Relaxed crystal structures

Ta3Nb2Ge4 (P21/c), relaxed in r2SCAN:
{"group": "P2_1/c", "cell": {"a": 7.11, "b": 6.858, "c": 6.802, "beta": 113.75}, "sites": [["Nb", "4e", 0.2969, 0.1466, 0.471], ["Ta", "2a", 0, 0, 0], ["Ta", "4e", 0.253, 0.684, 0.2674], ["Ge", "4e", 0.0214, 0.1343, 0.6418], ["Ge", "4e", 0.4141, 0.5086, 0.6657]]}

Dy2Ta3Ge4 (P21/c), relaxed in r2SCAN:
{"group": "P2_1/c", "cell": {"a": 7.116, "b": 7.112, "c": 6.988, "beta": 109.52}, "sites": [["Dy", "4e", 0.3134, 0.1707, 0.4416], ["Ta", "2a", 0, 0, 0], ["Ta", "4e", 0.2441, 0.6747, 0.2539], ["Ge", "4e", 0.0092, 0.1313, 0.6341], ["Ge", "4e", 0.4153, 0.5377, 0.6433]]}

Dy2Ta3Ge4 (Pnma), relaxed in r2SCAN:
{"group": "Pnma", "cell": {"a": 6.965, "b": 13.444, "c": 7.134}, "sites": [["Dy", "8d", -0.0045, 0.0952, 0.1737], ["Ta", "4c", 0.3346, 0.25, -0.014], ["Ta", "8d", 0.3412, 0.8733, 0.1715], ["Ge", "4c", 0.1932, 0.25, 0.3622], ["Ge", "4c", 0.959, 0.25, 0.8798], ["Ge", "8d", 0.1759, 0.9584, 0.4612]]}
